Relaxed structures: amorphous Co75B10Cr10Si5

A learned potential made each cell by melting and quenching, and DFT then relaxed it at 0 K.

A cell of the glass, with its volume free (B10Co74Cr10Si5), relaxed in r2SCAN:
99
Lattice="10.172 0 0 0 10.172 0 0 0 10.172" pbc="T T T"
Co 1.056 4.159 0.098
Co 3.26 0.32 0.284
Co 8.851 4.915 0.316
Co 5.392 9.507 0.319
Co 6.853 3.228 0.396
Co 4.921 2.119 0.483
Co 7.136 0.932 0.553
Co 1.23 8.442 0.587
Co 9.587 0.06 0.773
Co 2.679 6.435 0.788
Si 0.404 6.226 1.028
Si 5.018 7.036 1.04
Co 8.968 2.325 1.232
Co 4.485 4.494 1.244
Si 7.549 9.019 1.176
Co 1.34 2.008 1.332
Cr 7.551 6.685 1.415
Co 3.481 8.646 1.692
Co 2.296 4.429 2.095
Co 3.476 2.208 2.24
B 7.106 2.085 2.251
Cr 7.645 4.348 2.317
Co 1.717 10.019 2.301
Co 5.387 0.786 2.374
Co 0.034 3.789 2.536
Cr 9.712 8.519 2.509
Co 5.666 8.612 2.734
Co 5.796 5.724 2.834
Co 5.582 3.214 2.939
Co 9.359 6.03 2.868
Cr 1.416 7.278 2.941
Co 7.878 0.296 2.966
Co 0.021 1.25 3.141
Co 3.732 6.757 3.111
Co 7.662 7.823 3.475
Co 1.906 2.61 3.767
Co 8.354 2.733 3.814
B 7.51 5.911 3.891
Co 3.345 0.332 3.96
Co 3.894 4.572 3.998
B 2.76 8.556 3.981
Co 1.197 5.095 4.095
B 5.325 0.089 4.228
B 8.826 9.074 4.471
Co 6.487 1.692 4.646
Cr 0.827 9.315 4.674
Co 8.981 4.832 4.835
Co 4.585 8.486 4.844
Co 4.244 2.369 4.893
Co 6.556 4.274 4.858
Co 9.808 7.124 4.963
Co 5.451 6.397 5.1
Co 6.906 9.455 5.086
Cr 8.923 0.936 5.169
Co 0.198 2.996 5.339
Cr 2.645 6.737 5.339
Co 1.81 1.245 5.718
Co 7.53 7.122 5.738
Co 2.476 3.838 5.759
Co 2.749 9.188 6.238
Co 4.86 0.408 6.272
Co 8.298 3.075 6.429
Co 0.772 5.365 6.51
Co 9.045 9.194 6.491
Co 4.339 4.97 6.568
B 0.853 9.819 6.799
Cr 7.308 0.847 6.928
Cr 5.962 2.939 6.911
Co 0.83 7.732 6.922
Co 4.443 7.63 7.047
Co 8.676 5.47 7.059
Co 9.829 1.231 7.32
Co 3.697 2.371 7.296
Co 6.487 8.714 7.28
Si 1.415 2.67 7.518
B 2.493 6.562 7.526
Co 6.279 6.026 7.609
Co 8.608 7.526 7.927
Co 2.094 0.532 8.211
Co 2.362 4.609 8.179
Co 9.86 3.902 8.301
Si 4.214 9.587 8.337
Co 7.413 4.179 8.509
Co 5.641 1.164 8.699
Co 2.433 8.204 8.735
Co 0.132 9.283 8.711
Co 0.583 6.299 8.838
Co 8.147 2.061 8.888
Co 4.825 3.84 8.941
Co 7.99 9.754 8.931
Cr 4.115 6.225 9.008
B 7.882 6.178 9.251
Co 6.533 7.767 9.434
Co 0.284 1.844 9.469
Co 2.82 2.542 9.601
B 3.056 4.571 10.035
B 1.305 0.227 10.116
Co 6.247 5.393 10.134
Co 9.104 7.741 10.157

A cell of the glass, with its volume free (B10Co76Cr10Si5), relaxed in r2SCAN:
101
Lattice="10.2351 0 0 0 10.2351 0 0 0 10.2351" pbc="T T T"
Co 5.606 0.615 0.007
Co 7.956 5.579 0.002
Co 0.365 0.994 0.386
Co 4.007 6.933 0.535
Co 1.229 7.08 0.73
Co 8.603 3.457 0.778
Co 4.401 2.871 1.043
Co 2.449 4.746 1.025
Co 2.274 9.186 1.164
Si 10.182 9.153 1.45
Si 6.427 4.089 1.645
Co 6.327 6.554 1.605
Co 4.554 8.998 1.558
Co 6.617 1.764 1.71
Co 2.173 2.173 1.709
Co 8.74 0.924 1.946
Co 8.934 7.286 1.851
Si 4.033 0.863 1.994
Cr 6.984 9.279 2.084
Cr 10.203 2.803 2.245
Co 4.449 5.131 2.229
Co 0.397 5.378 2.232
Co 8.332 5.128 2.501
Co 2.71 6.835 2.559
Co 0.961 0.459 2.932
Co 2.533 3.911 3.3
Co 4.967 7.629 3.349
Co 5.128 2.75 3.374
Co 0.665 7.845 3.353
Co 7.765 3.149 3.501
Cr 2.84 9.336 3.522
Co 7.424 7.189 3.622
Co 9.012 9.49 3.565
Co 5.094 0.02 3.794
B 1.208 2.36 3.867
Co 7.183 0.968 3.983
Co 6.289 5.155 4.029
Co 3.039 1.552 4.095
Co 9.54 1.498 4.28
Co 10.023 3.887 4.271
Co 1.416 5.665 4.353
Co 3.859 5.705 4.355
Co 9.105 5.946 4.695
Co 6.682 8.918 4.88
Co 2.651 7.664 4.957
B 4.739 1.574 5.127
Co 3.993 3.653 5.305
Si 8.907 8.105 5.314
Co 0.684 9.278 5.416
B 8.025 2.155 5.507
Co 6.196 2.953 5.505
Co 1.245 1.215 5.646
Co 1.68 3.572 5.714
Co 4.855 7.396 5.668
Co 3.783 9.928 5.819
Co 8.565 0.185 5.979
Co 7.946 4.342 6.027
B 10.214 4.813 6.089
Co 6.188 0.633 6.169
Co 7.196 6.715 6.2
Cr 0.65 6.935 6.155
Co 5.422 5.204 6.25
Co 9.7 2.741 6.479
Co 2.887 5.738 6.545
Co 3.315 1.953 6.699
B 7.419 8.798 6.788
B 2.953 3.932 7.331
Cr 2.895 8.067 7.349
Co 5.484 8.824 7.316
B 0.912 8.832 7.409
Co 2.209 0.068 7.572
Co 7.403 2.245 7.563
Co 9.069 5.849 7.621
Co 9.266 8.471 7.573
Co 5.06 3.314 7.681
Co 0.956 4.557 7.823
Co 4.726 0.731 8.028
Cr 9.769 0.641 8.114
Cr 1.249 2.17 8.077
Co 6.8 4.936 8.171
Cr 4.833 6.675 8.233
Co 7.269 10.152 8.268
Co 0.96 6.982 8.428
Co 7.325 7.393 8.445
Co 8.968 3.575 8.683
Co 2.768 5.667 9.011
Co 3.001 3.369 9.224
Co 3.924 9.059 9.336
B 4.659 2.28 9.401
Co 0.939 9.185 9.407
B 2.549 7.701 9.524
Co 6.487 3.089 9.719
B 6.16 6.307 9.785
Co 9.309 7.444 9.79
Cr 2.896 0.968 9.862
Co 8.087 1.478 9.918
Si 0.068 5.33 9.909
Co 4.851 4.823 10.008
Cr 6.114 8.473 10.034
Co 8.498 9.519 10.144
Co 0.807 3.256 10.192

A cell of the glass, with its volume free (B10Co74Cr10Si5), relaxed in r2SCAN:
99
Lattice="10.1684 0 0 0 10.1684 0 0 0 10.1684" pbc="T T T"
Co 0.067 6.072 0.144
Co 7.476 1.407 0.309
Co 3.856 8.727 0.27
B 7.919 3.43 0.369
Cr 2.206 4.719 0.398
Co 1.234 9.658 0.449
Si 9.545 8.305 0.464
Co 7.252 9.267 0.569
Co 3.669 2.613 0.83
Co 5.309 0.518 0.971
Co 1.235 2.04 1.015
Si 4.752 4.867 0.993
Co 7.323 5.17 1.22
Co 9.789 4.171 1.344
Co 5.654 7.128 1.314
B 8.917 2.293 1.403
Co 6.005 2.889 1.466
Co 3.175 6.776 1.505
Co 3.016 0.474 1.67
Cr 9.424 0.262 1.77
B 7.572 7.689 1.791
Co 9.237 6.617 2.116
Co 1.145 8.093 2.189
B 1.489 3.698 2.258
Co 1.167 5.694 2.5
Cr 3.866 8.765 2.63
Co 3.25 4.641 2.74
Co 7.395 1.1 2.849
Co 7.92 3.492 2.777
B 4.539 3.03 2.925
Co 6.254 8.974 2.866
Co 0.021 2.357 3.015
Co 5.76 4.682 3.113
Co 1.239 0.109 3.209
Co 2.666 2.24 3.167
Co 4.984 1.049 3.296
Co 7.222 6.415 3.343
B 2.49 6.936 3.332
Cr 8.744 8.6 3.566
Co 9.496 4.98 3.749
Cr 4.621 6.809 3.698
B 3.144 0.299 4.006
Co 1.377 3.938 4.436
Co 0.442 7.071 4.419
Co 6.274 2.701 4.531
B 7.491 4.538 4.481
Co 2.444 8.508 4.526
Co 9.176 0.748 4.592
Co 4.073 3.963 4.746
Co 4.768 9.341 4.809
Co 9.023 3.086 4.949
Co 1.153 1.73 5.038
Co 7.021 10.134 4.959
Co 2.501 5.905 5.085
Co 6.608 7.801 5.126
Co 8.508 6.341 5.331
Co 3.718 1.804 5.399
Co 5.994 5.528 5.435
Si 0.647 9.513 5.508
Co 4.106 7.399 6.033
Co 8.827 8.504 6.171
Co 7.609 1.929 6.331
B 4.068 5.198 6.307
Co 0.366 5.307 6.275
Co 5.533 0.916 6.524
Cr 3.084 9.84 6.537
Co 7.864 4.394 6.615
Co 1.467 7.604 6.616
Co 2.471 3.739 6.669
Cr 5.477 3.557 6.934
Co 5.886 8.762 7.035
Co 9.284 0.507 7.132
Cr 1.622 1.265 7.189
Cr 10.098 2.955 7.188
Co 7.5 6.563 7.499
Co 2.684 5.946 7.665
Co 5.252 6.178 7.656
Co 3.821 1.952 7.808
Co 9.833 6.907 8.062
Co 0.972 9.325 8.129
Co 3.521 8.234 8.173
Co 7.113 0.498 8.317
Co 7.611 2.77 8.425
Si 8.131 8.605 8.407
Si 0.871 4.757 8.531
Co 3.92 4.132 8.801
Co 4.946 10.111 8.751
Co 1.917 2.778 9.031
Co 8.735 4.813 8.998
Co 6.352 4.735 9.244
Co 5.901 7.944 9.205
B 0.806 1.019 9.262
Co 5.505 2.26 9.344
Co 2.878 0.586 9.423
Co 9.234 0.088 9.472
Co 9.615 2.499 9.633
Co 4.113 6.425 9.607
Cr 1.797 7.387 9.669
Co 7.889 6.901 9.993

A cell of the glass, with its volume free (B10Co76Cr10Si5), relaxed in r2SCAN:
101
Lattice="10.2383 0 0 0 10.2383 0 0 0 10.2383" pbc="T T T"
Cr 9.822 2.286 0.024
B 0.014 6.363 0.031
Co 7.739 0.837 0.165
Co 3.693 6.28 0.25
Co 5.744 7.765 0.234
Co 6.004 2.585 0.331
Co 8.055 4.148 0.318
Co 5.42 0.18 0.528
Co 5.895 5.163 0.481
Co 3.685 1.973 0.665
B 2.352 4.724 0.701
Co 0.345 4.485 0.901
Co 1.494 1.151 0.983
Co 3.637 8.489 1.01
Co 7.615 8.884 1.009
B 1.922 3.121 1.283
B 9.131 5.787 1.33
Co 9.662 7.871 1.266
Si 1.434 9.196 1.546
Cr 4.086 4.112 1.74
Cr 1.651 6.637 1.728
Co 8.028 2.281 1.847
B 6.601 3.851 1.92
Co 9.495 0.119 1.981
Cr 7.215 6.396 2.154
Co 3.622 0.238 2.271
Co 5.373 2.004 2.515
Co 0.261 2.577 2.511
Co 5.543 8.758 2.526
Co 7.181 0.305 2.667
Co 8.829 4.259 2.723
Co 4.25 6.784 2.736
Co 1.76 4.479 2.88
Co 2.801 2.371 3.01
Co 8.141 8.321 3.237
Co 5.63 4.996 3.258
Co 1.221 0.524 3.373
Cr 9.698 6.386 3.374
Co 0.414 8.495 3.519
Co 2.808 8.521 3.455
B 3.546 4.818 3.695
Co 9.008 1.589 3.936
Co 7.048 2.996 3.979
B 6.606 9.175 4.247
Co 2.045 6.39 4.312
Co 6.034 0.863 4.589
Co 4.56 3.075 4.582
Co 7.79 5.27 4.634
Co 6.216 7.169 4.621
Co 9.088 9.734 4.727
Cr 3.354 0.871 4.782
Co 1.091 2.415 4.799
Co 0.291 4.71 4.781
Cr 4.555 9.067 4.969
B 5.924 4.504 5.076
Co 4.294 5.893 5.209
Co 1.509 9.596 5.436
Co 9.03 3.182 5.53
Co 2.537 4.096 5.461
Si 8.358 7.435 5.474
Co 0.395 7.487 5.74
Co 7.927 1.199 6.111
Co 2.766 7.726 6.203
Co 0.109 0.986 6.295
Cr 6.709 3.184 6.433
Cr 6.776 9.386 6.414
Co 5.066 1.256 6.586
Co 9.052 5.353 6.585
Co 6.121 5.521 6.744
Co 1.233 5.629 6.827
Co 5.029 7.686 6.898
Co 2.531 2.026 6.973
Co 4.387 3.627 6.963
Co 9.202 9.11 6.966
Co 0.547 3.37 7.135
Co 3.354 9.955 7.199
Co 3.537 5.797 7.495
Co 7.356 7.314 7.568
B 2.464 4.041 7.71
Co 1.205 9.147 7.789
B 1.797 7.204 7.929
Co 8.457 2.941 8.123
Co 8.969 0.715 8.282
Cr 9.806 7.148 8.297
Co 6.637 1.275 8.404
Si 7.752 5.203 8.418
Si 1.075 1.156 8.547
Co 6.082 3.774 8.639
Co 5.237 9.582 8.603
Co 4.277 1.784 8.718
Co 3.53 7.946 8.748
Si 5.412 6.256 8.777
Co 9.918 4.649 8.908
Co 7.571 9.124 8.954
Co 1.749 5.611 9.238
Co 1.83 3.095 9.447
Co 3.932 4.17 9.439
Co 2.872 10.151 9.709
Co 1.432 7.933 9.871
Co 10.161 9.815 9.929
Co 8.052 6.723 10.065
